Relaxed structures: Pm-3m Ti3AlC(100) on Pmn21 WTe2(001)

9 cells of Ti3AlC(100) on 7 of WTe2(001), with [010] along [3-10]; the film is strained by +2.2% and −3.5% in the plane and +0.7% along its normal. The learned potential PET-MAD placed the film on the substrate, for up to three pairs of terminations. DFT then relaxed up to 6 Å on each side of the interface, with the rest of the substrate held and the rest of the film rigid, and the same atoms of each slab alone.

The interface (27 Al, 27 C, 56 Te, 81 Ti and 28 W atoms), relaxed in r2SCAN+rVV10:
219
Lattice="-10.4899 6.2794 0 -3.4966 -12.5588 0 0 0 38.4" pbc="T T F"
Te -5.237 -10.681 7.139
Te -12.23 -4.402 7.139
Te -8.733 -4.402 7.139
Te -5.237 -4.402 7.139
Te -1.74 -4.402 7.139
Te -8.733 1.878 7.139
Te -5.237 1.878 7.139
Te -10.486 -7.57 7.747
Te -6.99 -7.57 7.747
Te -3.493 -7.57 7.747
Te -10.486 -1.291 7.747
Te -6.99 -1.291 7.747
Te -3.493 -1.291 7.747
Te -10.486 4.989 7.747
W -6.987 -10.053 9.114
W -3.49 -10.053 9.114
W -10.483 -3.774 9.114
W -6.987 -3.774 9.114
W -3.49 -3.774 9.114
W -10.483 2.506 9.114
W -6.987 2.506 9.114
W -12.24 -6.007 9.326
W -8.743 -6.007 9.326
W -5.247 -6.007 9.326
W -1.75 -6.007 9.326
W -8.743 0.273 9.326
W -5.247 0.273 9.326
W -1.75 0.273 9.326
Te -8.746 -8.496 10.681
Te -5.249 -8.496 10.681
Te -12.242 -2.216 10.681
Te -8.746 -2.216 10.681
Te -5.249 -2.216 10.681
Te -1.753 -2.216 10.681
Te -8.746 4.063 10.681
Te -3.497 -11.664 11.303
Te -10.49 -5.384 11.303
Te -6.993 -5.384 11.303
Te -3.497 -5.384 11.303
Te -10.49 0.895 11.303
Te -6.993 0.895 11.303
Te -3.497 0.895 11.303
Te -10.552 -8.041 14.308
Te -3.458 -1.735 14.315
Te -10.522 4.5 14.318
Te -3.515 -7.963 14.358
Te -10.495 -1.774 14.367
Te -7.016 -1.777 14.354
Te -7.003 -8.103 14.467
Te -5.2 -11.079 14.915
Te -12.293 -4.793 14.898
Te -5.226 -4.84 14.92
Te -8.789 1.443 14.87
Te -8.724 -4.934 15.009
Te -1.766 -4.914 15.002
Te -5.291 1.344 15.033
W -8.914 -8.687 16.332
W -8.753 -2.401 16.346
W -1.75 -2.392 16.316
W -12.288 -2.328 16.337
W -5.187 -2.339 16.282
W -8.808 3.923 16.314
W -5.123 -8.647 16.402
W -10.67 -6.389 16.447
W -6.811 -6.404 16.536
W -10.383 -0.109 16.498
W -7.212 -0.12 16.486
W -3.315 -0.097 16.471
W -10.494 6.145 16.485
W -3.582 -6.397 16.558
Te -6.977 -10.147 17.894
Te -10.513 -3.927 17.873
Te -6.94 -3.921 17.921
Te -3.535 -3.895 17.893
Te -10.492 2.338 17.922
Te -7.11 2.323 17.927
Te -3.43 -10.232 17.962
Te -8.769 -6.954 18.296
Te -5.257 -0.637 18.284
Te -12.265 -6.965 18.489
Te -1.702 -0.755 18.487
Te -12.187 -0.726 18.51
Te -5.272 -7.092 18.648
Te -8.792 -0.841 18.555
Ti -5.867 -9.304 20.734
Ti -3.477 -5.893 20.731
Ti -12.925 -5.113 20.809
Ti -7.017 -3.721 20.835
Ti -1.177 -2.377 20.826
Ti -10.583 -1.598 20.827
Ti -8.137 1.875 20.812
Ti -9.339 -7.225 20.942
Al -9.955 -4.428 20.948
Ti -4.728 -0.258 20.929
Al -2.96 -8.622 21.048
Al -4.106 -3.045 20.959
Al -11.097 1.147 21.046
Al -5.266 2.54 21.025
Al -6.49 -6.524 21.116
Al -7.573 -0.944 21.112
Al -1.804 0.477 21.087
Al -8.769 4.611 21.101
Ti -4.12 -10.359 22.891
C -5.868 -9.325 22.857
Ti -4.707 -7.572 22.933
Ti -11.096 -6.15 22.891
C -3.529 -5.837 22.857
Ti -8.207 -5.47 22.935
C -12.861 -5.122 22.887
Ti -5.269 -4.773 22.886
Ti -2.374 -4.083 22.886
C -7.029 -3.744 22.912
Ti -11.69 -3.385 22.889
Ti -8.792 -2.715 22.881
C -1.195 -2.347 22.899
Ti -5.854 -2.014 22.938
C -10.529 -1.635 22.899
Ti -2.956 -1.314 22.911
Ti -12.275 -0.594 22.915
Ti -9.35 0.103 22.926
Ti -3.545 1.489 22.943
C -8.186 1.853 22.889
Ti -9.935 2.891 22.887
Ti -7.011 3.594 22.947
Ti -10.528 5.688 22.908
Ti -7.616 -8.278 22.952
C -9.359 -7.218 22.975
C -4.698 -0.262 22.969
Ti -6.436 0.802 22.953
Ti -5.861 -9.316 24.98
Al -2.947 -8.619 24.998
Ti -9.371 -7.216 25.017
Al -6.442 -6.524 25.004
Ti -3.545 -5.819 24.977
Ti -12.85 -5.131 24.982
Al -9.95 -4.429 25.007
Ti -7.033 -3.738 24.991
Al -4.109 -3.047 25.006
Ti -1.205 -2.341 24.986
Ti -10.512 -1.656 24.989
Al -7.615 -0.951 25.003
Ti -4.687 -0.253 25.015
Al -1.778 0.45 25.003
Al -11.111 1.147 24.999
Ti -8.199 1.838 24.985
Al -5.279 2.544 25.02
Al -8.781 4.638 25.001
Ti -4.117 -10.365 27.076
C -5.864 -9.317 27.086
Ti -7.613 -8.272 27.076
Ti -4.697 -7.574 27.076
C -9.36 -7.224 27.086
Ti -11.11 -6.179 27.076
C -3.533 -5.829 27.086
Ti -8.194 -5.481 27.076
C -12.857 -5.131 27.086
Ti -5.282 -4.783 27.076
Ti -2.366 -4.085 27.076
C -7.029 -3.735 27.086
Ti -11.69 -3.388 27.076
Ti -8.779 -2.69 27.076
C -1.202 -2.34 27.086
Ti -5.862 -1.992 27.076
C -10.526 -1.642 27.086
Ti -2.951 -1.295 27.076
Ti -12.275 -0.597 27.076
C -4.698 -0.247 27.086
Ti -9.359 0.101 27.076
Ti -6.448 0.798 27.076
Ti -3.531 1.496 27.076
C -8.195 1.846 27.086
Ti -9.944 2.891 27.076
Ti -7.028 3.589 27.076
Ti -10.525 5.683 27.076
Ti -5.862 -9.318 29.152
Al -2.948 -8.618 29.184
Ti -9.359 -7.224 29.152
Al -6.444 -6.525 29.184
Ti -3.531 -5.829 29.152
Ti -12.855 -5.131 29.152
Al -9.941 -4.431 29.184
Ti -7.027 -3.736 29.152
Al -4.113 -3.036 29.184
Ti -1.2 -2.34 29.152
Ti -10.524 -1.643 29.152
Al -7.61 -0.943 29.184
Ti -4.696 -0.247 29.152
Al -1.782 0.453 29.184
Al -11.106 1.15 29.184
Ti -8.193 1.846 29.152
Al -5.279 2.546 29.184
Al -8.775 4.639 29.184
Ti -4.112 -10.363 31.092
Ti -7.609 -8.27 31.092
Ti -4.696 -7.573 31.108
Ti -11.105 -6.177 31.092
Ti -8.192 -5.48 31.108
Ti -5.278 -4.782 31.092
Ti -2.365 -4.084 31.108
Ti -11.689 -3.386 31.108
Ti -8.774 -2.688 31.092
Ti -5.861 -1.991 31.108
Ti -2.946 -1.293 31.092
Ti -12.271 -0.595 31.092
Ti -9.358 0.102 31.108
Ti -6.443 0.8 31.092
Ti -3.53 1.498 31.108
Ti -9.94 2.893 31.092
Ti -7.027 3.591 31.108
Ti -10.523 5.684 31.108
C -5.862 -9.316 31.387
C -9.358 -7.223 31.387
C -3.531 -5.828 31.387
C -12.855 -5.13 31.387
C -7.027 -3.734 31.387
C -1.2 -2.339 31.387
C -10.524 -1.641 31.387
C -4.696 -0.246 31.387
C -8.193 1.847 31.387

The strained slab of Pm-3m Ti3AlC(100) alone (27 Al, 27 C and 81 Ti atoms), relaxed in r2SCAN+rVV10:
135
Lattice="-10.4899 6.2794 0 -3.4966 -12.5588 0 0 0 24" pbc="T T F"
Ti -5.889 -9.302 6.722
Ti -9.386 -7.208 6.722
Ti -3.558 -5.813 6.722
Ti -12.882 -5.115 6.722
Ti -7.054 -3.72 6.722
Ti -1.227 -2.324 6.722
Ti -10.551 -1.627 6.722
Ti -4.723 -0.231 6.722
Ti -8.22 1.862 6.722
Al -2.974 -8.604 6.823
Al -6.471 -6.511 6.823
Al -9.968 -4.418 6.823
Al -4.14 -3.022 6.823
Al -7.636 -0.929 6.823
Al -1.809 0.467 6.823
Al -11.133 1.164 6.823
Al -5.305 2.56 6.823
Al -8.802 4.653 6.823
Ti -4.14 -10.348 8.777
C -5.889 -9.302 8.773
Ti -7.637 -8.255 8.777
Ti -4.723 -7.558 8.791
C -9.385 -7.208 8.773
Ti -11.133 -6.162 8.777
C -3.558 -5.813 8.773
Ti -8.219 -5.464 8.791
C -12.882 -5.115 8.773
Ti -5.306 -4.766 8.777
Ti -2.392 -4.069 8.791
C -7.054 -3.72 8.773
Ti -11.716 -3.371 8.791
Ti -8.802 -2.673 8.777
C -1.227 -2.325 8.773
Ti -5.888 -1.976 8.791
C -10.551 -1.627 8.773
Ti -2.975 -1.278 8.777
Ti -12.299 -0.58 8.777
C -4.723 -0.231 8.773
Ti -9.385 0.117 8.791
Ti -6.471 0.816 8.777
Ti -3.557 1.513 8.791
C -8.22 1.862 8.773
Ti -9.968 2.909 8.777
Ti -7.054 3.606 8.791
Ti -10.55 5.699 8.791
Ti -5.888 -9.302 10.849
Ti -9.385 -7.209 10.849
Ti -3.557 -5.813 10.849
Ti -12.882 -5.116 10.849
Ti -7.054 -3.72 10.849
Ti -1.226 -2.325 10.849
Ti -10.55 -1.627 10.849
Ti -4.723 -0.232 10.849
Ti -8.219 1.862 10.849
Al -2.975 -8.604 10.87
Al -6.471 -6.511 10.87
Al -9.968 -4.418 10.87
Al -4.14 -3.023 10.87
Al -7.637 -0.929 10.87
Al -1.809 0.466 10.87
Al -11.134 1.164 10.87
Al -5.306 2.559 10.87
Al -8.803 4.652 10.87
Ti -4.141 -10.349 12.934
C -5.889 -9.301 12.944
Ti -7.638 -8.256 12.934
Ti -4.722 -7.558 12.934
C -9.385 -7.208 12.944
Ti -11.135 -6.162 12.934
C -3.558 -5.812 12.944
Ti -8.219 -5.465 12.934
C -12.882 -5.115 12.944
Ti -5.307 -4.767 12.934
Ti -2.391 -4.069 12.934
C -7.054 -3.719 12.944
Ti -11.715 -3.371 12.934
Ti -8.804 -2.674 12.934
C -1.227 -2.324 12.944
Ti -5.887 -1.976 12.934
C -10.551 -1.626 12.944
Ti -2.976 -1.278 12.934
Ti -12.3 -0.581 12.934
C -4.723 -0.23 12.944
Ti -9.384 0.117 12.934
Ti -6.473 0.815 12.934
Ti -3.556 1.513 12.934
C -8.22 1.863 12.944
Ti -9.969 2.908 12.934
Ti -7.053 3.606 12.934
Ti -10.55 5.699 12.934
Ti -5.887 -9.301 15.01
Al -2.973 -8.601 15.042
Ti -9.384 -7.208 15.01
Al -6.469 -6.508 15.042
Ti -3.556 -5.813 15.01
Ti -12.88 -5.115 15.01
Al -9.966 -4.415 15.042
Ti -7.053 -3.719 15.01
Al -4.138 -3.02 15.042
Ti -1.225 -2.324 15.01
Ti -10.549 -1.626 15.01
Al -7.635 -0.927 15.042
Ti -4.721 -0.231 15.01
Al -1.807 0.469 15.042
Al -11.131 1.167 15.042
Ti -8.218 1.862 15.01
Al -5.304 2.562 15.042
Al -8.8 4.655 15.042
Ti -4.137 -10.347 16.951
Ti -7.634 -8.254 16.951
Ti -4.721 -7.556 16.966
Ti -11.13 -6.161 16.951
Ti -8.217 -5.463 16.966
Ti -5.303 -4.765 16.951
Ti -2.39 -4.068 16.966
Ti -11.714 -3.37 16.966
Ti -8.799 -2.672 16.951
Ti -5.886 -1.975 16.966
Ti -2.971 -1.277 16.951
Ti -12.296 -0.579 16.951
Ti -9.383 0.118 16.966
Ti -6.468 0.816 16.951
Ti -3.555 1.514 16.966
Ti -9.965 2.91 16.951
Ti -7.052 3.607 16.966
Ti -10.548 5.7 16.966
C -5.887 -9.3 17.245
C -9.383 -7.207 17.245
C -3.556 -5.811 17.245
C -12.88 -5.114 17.245
C -7.052 -3.718 17.245
C -1.225 -2.323 17.245
C -10.549 -1.625 17.245
C -4.721 -0.23 17.245
C -8.218 1.864 17.245

The interface (27 Al, 27 C, 56 Te, 81 Ti and 28 W atoms), relaxed in r2SCAN+rVV10:
219
Lattice="-10.4899 6.2794 0 -3.4966 -12.5588 0 0 0 38.4" pbc="T T F"
Te -5.237 -10.681 7.137
Te -12.23 -4.402 7.137
Te -8.733 -4.402 7.137
Te -5.237 -4.402 7.137
Te -1.74 -4.402 7.137
Te -8.733 1.878 7.137
Te -5.237 1.878 7.137
Te -10.486 -7.57 7.744
Te -6.99 -7.57 7.744
Te -3.493 -7.57 7.744
Te -10.486 -1.291 7.744
Te -6.99 -1.291 7.744
Te -3.493 -1.291 7.744
Te -10.486 4.989 7.744
W -6.987 -10.053 9.112
W -3.49 -10.053 9.112
W -10.483 -3.774 9.112
W -6.987 -3.774 9.112
W -3.49 -3.774 9.112
W -10.483 2.506 9.112
W -6.987 2.506 9.112
W -12.24 -6.007 9.323
W -8.743 -6.007 9.323
W -5.247 -6.007 9.323
W -1.75 -6.007 9.323
W -8.743 0.273 9.323
W -5.247 0.273 9.323
W -1.75 0.273 9.323
Te -8.746 -8.496 10.679
Te -5.249 -8.496 10.679
Te -12.242 -2.216 10.679
Te -8.746 -2.216 10.679
Te -5.249 -2.216 10.679
Te -1.753 -2.216 10.679
Te -8.746 4.063 10.679
Te -3.497 -11.664 11.3
Te -10.49 -5.384 11.3
Te -6.993 -5.384 11.3
Te -3.497 -5.384 11.3
Te -10.49 0.895 11.3
Te -6.993 0.895 11.3
Te -3.497 0.895 11.3
Te -10.426 -1.861 14.238
Te -10.485 -8.039 14.289
Te -7.008 -1.835 14.326
Te -10.541 4.45 14.267
Te -3.512 -1.857 14.443
Te -6.959 -7.997 14.486
Te -3.538 -7.979 14.455
Te -12.266 -4.865 14.806
Te -8.705 1.387 14.764
Te -5.246 1.455 14.946
Te -5.277 -11.127 14.992
Te -8.718 -5.015 15.077
Te -1.823 -4.975 15.128
Te -5.259 -4.845 15.066
W -12.14 -2.392 16.231
W -8.759 3.841 16.208
W -8.757 -2.474 16.31
W -1.651 -2.367 16.339
W -8.812 -8.626 16.351
W -5.373 -2.322 16.369
W -10.274 -0.19 16.365
W -6.986 -0.133 16.44
W -10.468 6.113 16.416
W -5.236 -8.676 16.465
W -10.732 -6.433 16.459
W -3.58 -0.165 16.538
W -6.825 -6.414 16.67
W -3.741 -6.435 16.656
Te -3.378 -10.266 17.846
Te -10.445 2.203 17.784
Te -7.032 2.345 17.844
Te -7.055 -10.204 17.948
Te -10.55 -3.992 17.862
Te -6.968 -3.889 17.997
Te -12.127 -0.763 18.304
Te -12.358 -7.224 18.416
Te -8.906 -6.911 18.387
Te -8.687 -0.764 18.397
Te -1.722 -0.642 18.438
Te -5.314 -0.654 18.492
Te -5.272 -7.259 18.887
Te -3.29 -3.857 18.852
Ti -8.997 2.14 20.536
Ti -6.728 -9.343 20.687
Ti -5.036 -2.676 20.743
Ti -11.791 1.365 20.714
Ti -6.173 2.821 20.724
Ti -13.506 -4.665 20.823
Ti -10.696 -4.124 20.801
Ti -7.83 -3.534 20.804
Ti -2.047 -2.233 20.828
Ti -7.083 -6.395 20.906
C -11.81 -5.853 20.872
Ti -4.264 -5.428 20.925
C -4.876 -10.144 20.961
C -8.329 -8.158 21.029
C -9.55 -2.423 20.954
Ti -11.378 -1.396 20.967
Ti -2.423 0.578 20.96
C -7.265 1.078 20.95
C -10.687 3.184 21.008
Ti -3.836 -8.294 21.062
Ti -10.008 -6.899 21.085
C -2.588 -6.551 21.108
C -6.09 -4.528 21.066
C -3.719 -1.073 21.085
Ti -8.432 -0.651 21.13
Ti -5.461 0.082 21.143
Ti -9.46 4.961 21.095
Al -8.919 -5.196 23.042
Al -12.452 -3.104 23.038
Al -7.769 3.883 23.049
Ti -4.905 -10.107 23.071
Ti -8.33 -8.05 23.087
Al -5.472 -7.294 23.107
Ti -2.526 -6.549 23.141
Ti -11.826 -5.835 23.058
Ti -6.015 -4.479 23.103
Al -3.125 -3.808 23.084
Ti -9.58 -2.444 23.079
Al -6.631 -1.726 23.066
Ti -3.678 -1.068 23.127
Al -0.76 -0.33 23.066
Al -10.157 0.382 23.065
Ti -7.273 1.158 23.071
Al -4.279 1.768 23.058
Ti -10.707 3.112 23.063
Ti -10.1 -6.927 25.148
Ti -8.378 -0.663 25.138
Ti -5.433 0.068 25.135
Ti -9.552 4.926 25.129
Ti -3.099 -11.098 25.183
C -4.868 -10.084 25.163
Ti -6.655 -9.101 25.2
Ti -3.743 -8.317 25.159
C -8.364 -7.99 25.168
C -2.545 -6.596 25.199
Ti -7.169 -6.27 25.188
C -11.863 -5.903 25.157
Ti -4.262 -5.502 25.204
C -6.04 -4.505 25.176
Ti -10.698 -4.157 25.189
Ti -7.8 -3.476 25.182
Ti -4.91 -2.734 25.215
C -9.536 -2.409 25.164
Ti -1.98 -2.108 25.206
Ti -11.304 -1.393 25.185
C -3.705 -1.015 25.19
Ti -2.487 0.696 25.177
C -7.205 1.075 25.157
Ti -11.827 1.403 25.221
Ti -8.945 2.141 25.203
Ti -6.066 2.844 25.195
C -10.698 3.173 25.154
Ti -4.871 -10.086 27.262
Ti -8.367 -7.993 27.262
Al -5.455 -7.294 27.253
Ti -2.54 -6.598 27.262
Ti -11.864 -5.9 27.262
Al -8.952 -5.2 27.253
Ti -6.036 -4.504 27.262
Al -3.124 -3.805 27.253
Al -12.449 -3.107 27.253
Ti -9.533 -2.411 27.262
Al -6.621 -1.712 27.253
Ti -3.705 -1.016 27.262
Al -0.793 -0.317 27.253
Al -10.118 0.381 27.253
Ti -7.202 1.077 27.262
Al -4.29 1.777 27.253
Ti -10.698 3.17 27.262
Al -7.787 3.87 27.253
Ti -3.125 -11.131 29.345
C -4.875 -10.087 29.346
Ti -6.621 -9.038 29.345
Ti -3.709 -8.342 29.326
C -8.371 -7.993 29.346
Ti -10.118 -6.945 29.345
C -2.544 -6.598 29.346
Ti -7.205 -6.249 29.326
C -11.868 -5.9 29.346
Ti -4.29 -5.549 29.345
Ti -1.378 -4.854 29.326
C -6.04 -4.505 29.346
Ti -10.702 -4.156 29.326
Ti -7.787 -3.456 29.345
Ti -4.874 -2.76 29.326
C -9.537 -2.412 29.346
Ti -1.959 -2.061 29.345
Ti -11.284 -1.363 29.345
C -3.709 -1.016 29.346
Ti -8.371 -0.667 29.326
Ti -5.456 0.033 29.345
Ti -2.543 0.728 29.326
C -7.206 1.077 29.346
Ti -8.953 2.126 29.345
Ti -6.04 2.821 29.326
C -10.702 3.17 29.346
Ti -9.537 4.915 29.326
Al -5.455 -7.293 31.296
Al -8.951 -5.199 31.296
Al -3.124 -3.804 31.296
Al -12.448 -3.106 31.296
Al -6.62 -1.711 31.296
Al -0.793 -0.315 31.296
Al -10.117 0.382 31.296
Al -4.289 1.778 31.296
Al -7.786 3.871 31.296
Ti -4.874 -10.083 31.372
Ti -8.37 -7.99 31.372
Ti -2.543 -6.595 31.372
Ti -11.867 -5.897 31.372
Ti -6.039 -4.501 31.372
Ti -9.536 -2.408 31.372
Ti -3.708 -1.013 31.372
Ti -7.205 1.08 31.372
Ti -10.702 3.173 31.372

The strained slab of Pm-3m Ti3AlC(100) alone (27 Al, 27 C and 81 Ti atoms), relaxed in r2SCAN+rVV10:
135
Lattice="-10.4899 6.2794 0 -3.4966 -12.5588 0 0 0 24" pbc="T T F"
C -4.844 -9.967 6.7
C -8.341 -7.874 6.7
C -2.513 -6.479 6.7
C -11.837 -5.781 6.7
C -6.01 -4.385 6.7
C -9.506 -2.292 6.7
C -3.678 -0.897 6.7
C -7.175 1.196 6.7
C -10.672 3.289 6.7
Ti -3.096 -11.014 7.025
Ti -6.592 -8.921 7.025
Ti -3.678 -8.223 7.004
Ti -10.089 -6.827 7.025
Ti -7.175 -6.13 7.004
Ti -4.261 -5.432 7.025
Ti -1.347 -4.734 7.004
Ti -10.672 -4.037 7.004
Ti -7.758 -3.339 7.025
Ti -4.844 -2.641 7.004
Ti -1.93 -1.943 7.025
Ti -11.254 -1.246 7.025
Ti -8.341 -0.548 7.004
Ti -5.427 0.15 7.025
Ti -2.513 0.847 7.004
Ti -8.923 2.243 7.025
Ti -6.009 2.941 7.004
Ti -9.506 5.034 7.004
Ti -4.844 -9.967 8.953
Ti -8.34 -7.874 8.953
Al -5.427 -7.176 8.951
Ti -2.513 -6.479 8.953
Ti -11.837 -5.781 8.953
Al -8.923 -5.083 8.951
Ti -6.009 -4.386 8.953
Al -3.095 -3.688 8.951
Al -12.42 -2.99 8.951
Ti -9.506 -2.292 8.953
Al -6.592 -1.595 8.951
Ti -3.678 -0.897 8.953
Al -0.764 -0.199 8.951
Al -10.089 0.499 8.951
Ti -7.175 1.196 8.953
Al -4.261 1.894 8.951
Ti -10.671 3.289 8.953
Al -7.758 3.987 8.951
Ti -3.096 -11.014 11.046
C -4.844 -9.967 11.041
Ti -6.592 -8.921 11.046
C -8.341 -7.874 11.041
Ti -10.089 -6.827 11.046
C -2.513 -6.478 11.041
C -11.837 -5.781 11.041
Ti -4.261 -5.432 11.046
C -6.009 -4.385 11.041
Ti -7.758 -3.339 11.046
C -9.506 -2.292 11.041
Ti -1.93 -1.944 11.046
Ti -11.254 -1.246 11.046
C -3.678 -0.897 11.041
Ti -5.427 0.15 11.046
C -7.175 1.196 11.041
Ti -8.923 2.243 11.046
C -10.672 3.29 11.041
Ti -3.678 -8.223 11.056
Ti -7.175 -6.13 11.056
Ti -1.347 -4.734 11.056
Ti -10.671 -4.037 11.056
Ti -4.843 -2.641 11.056
Ti -8.34 -0.548 11.056
Ti -2.512 0.847 11.056
Ti -6.009 2.94 11.056
Ti -9.506 5.034 11.056
Ti -4.843 -9.968 13.134
Ti -8.339 -7.875 13.134
Al -5.427 -7.175 13.125
Ti -2.512 -6.479 13.134
Ti -11.836 -5.782 13.134
Al -8.924 -5.082 13.125
Ti -6.008 -4.386 13.134
Al -3.096 -3.687 13.125
Al -12.421 -2.989 13.125
Ti -9.505 -2.293 13.134
Al -6.593 -1.594 13.125
Ti -3.677 -0.898 13.134
Al -0.765 -0.198 13.125
Al -10.089 0.5 13.125
Ti -7.174 1.196 13.134
Al -4.262 1.895 13.125
Ti -10.67 3.289 13.134
Al -7.758 3.988 13.125
Ti -3.097 -11.012 15.217
C -4.846 -9.968 15.218
Ti -6.593 -8.919 15.217
Ti -3.681 -8.224 15.198
C -8.343 -7.875 15.218
Ti -10.09 -6.826 15.217
C -2.515 -6.48 15.218
Ti -7.177 -6.13 15.198
C -11.84 -5.782 15.218
Ti -4.262 -5.431 15.217
Ti -1.35 -4.735 15.198
C -6.012 -4.387 15.218
Ti -10.674 -4.037 15.198
Ti -7.759 -3.338 15.217
Ti -4.846 -2.642 15.198
C -9.509 -2.293 15.218
Ti -1.931 -1.942 15.217
Ti -11.256 -1.244 15.217
C -3.681 -0.898 15.218
Ti -8.343 -0.549 15.198
Ti -5.428 0.151 15.217
Ti -2.515 0.847 15.198
C -7.178 1.195 15.218
Ti -8.924 2.244 15.217
Ti -6.012 2.94 15.198
C -10.674 3.288 15.218
Ti -9.508 5.033 15.198
Ti -4.846 -9.965 17.244
Ti -8.342 -7.871 17.244
Al -5.427 -7.174 17.168
Ti -2.515 -6.476 17.244
Ti -11.839 -5.778 17.244
Al -8.923 -5.081 17.168
Ti -6.011 -4.383 17.244
Al -3.096 -3.685 17.168
Al -12.42 -2.988 17.168
Ti -9.508 -2.29 17.244
Al -6.592 -1.592 17.168
Ti -3.68 -0.894 17.244
Al -0.764 -0.197 17.168
Al -10.089 0.501 17.168
Ti -7.177 1.199 17.244
Al -4.261 1.896 17.168
Ti -10.673 3.292 17.244
Al -7.758 3.989 17.168
